Relaxed point defects in La10Na8N2S17 (Cm)

Each is one defect in a periodic cell, named by the atoms that it adds and removes. Nearby atoms may have rearranged, and its site needn't be the most stable one. Unless it was free, the lattice is the bulk crystal's, which may come from another functional.

One La vacancy (La19N4Na16S34, net moment 1 μB), relaxed in r2SCAN:
73
Lattice="0 12.591 0 1.8659 -6.2955 10.8101 13.569 -12.591 -0.0135" pbc="T T T"
Na 13.563 -8.365 0.02
La 6.78 -6.216 0.166
S 8.69 -8.322 0.851
S 1.931 -2.034 0.934
S 8.68 0.002 0.884
S 1.946 2.102 0.944
S 1.92 6.308 0.895
S 8.611 -4.295 1.04
La 10.405 -2.163 1.72
La 10.642 -6.275 1.767
La 3.863 0.018 1.809
La 10.412 2.122 1.817
La 3.598 8.441 1.85
La 3.638 4.196 1.851
S 12.248 -0.006 2.596
S 12.237 -8.448 2.729
S 12.285 -4.142 2.718
S 5.476 -2.131 2.741
S 5.506 2.16 2.735
S 5.475 6.315 2.664
Na 0.68 -2.121 3.646
Na 7.467 -8.399 3.717
Na 7.471 -4.174 3.69
Na 7.46 -0.02 3.661
Na 0.665 2.154 3.656
Na 0.64 6.268 3.689
S 9.426 -6.306 4.447
S 2.633 0.01 4.441
S 9.374 -10.555 4.484
S 2.577 -4.194 4.507
S 9.424 -2.061 4.493
S 2.596 4.218 4.501
La 11.329 -12.578 5.267
La 11.139 -4.216 5.402
La 4.344 -2.089 5.423
La 4.348 2.12 5.42
La 11.136 -8.464 5.501
La 4.431 -6.28 5.536
S 12.947 -10.544 6.149
S 6.185 -4.128 6.288
S 12.972 -2.129 6.301
S 6.155 4.152 6.301
S 12.918 -6.309 6.371
S 6.123 0.012 6.396
Na 7.971 -2.215 7.106
Na 8.024 -10.317 7.178
Na 14.642 -8.572 7.237
Na 8.069 -6.28 7.175
Na 1.284 8.34 7.173
Na 14.748 -12.49 7.276
N 10.213 -0.155 7.605
N 3.78 -6.245 7.687
S 9.856 -8.291 8.011
S 10.024 -4.083 8.083
S 3.184 -2.127 8.086
S 3.175 2.152 8.088
N 9.724 -0.182 8.651
La 4.808 -8.151 8.905
N 3.198 -6.234 8.917
La 4.85 -4.37 8.911
La 11.885 -14.624 8.966
La 11.626 -6.393 8.983
La 4.859 0.013 9.01
S 6.779 -6.274 9.942
S 13.501 -4.217 9.95
S 13.592 -12.716 9.977
S 13.594 -8.214 10.012
S 6.78 -1.988 9.982
S 6.732 2.05 9.991
Na 15.284 -10.508 10.681
Na 8.685 -8.411 10.675
Na 8.648 -4.198 10.743
La 1.972 -6.257 10.789
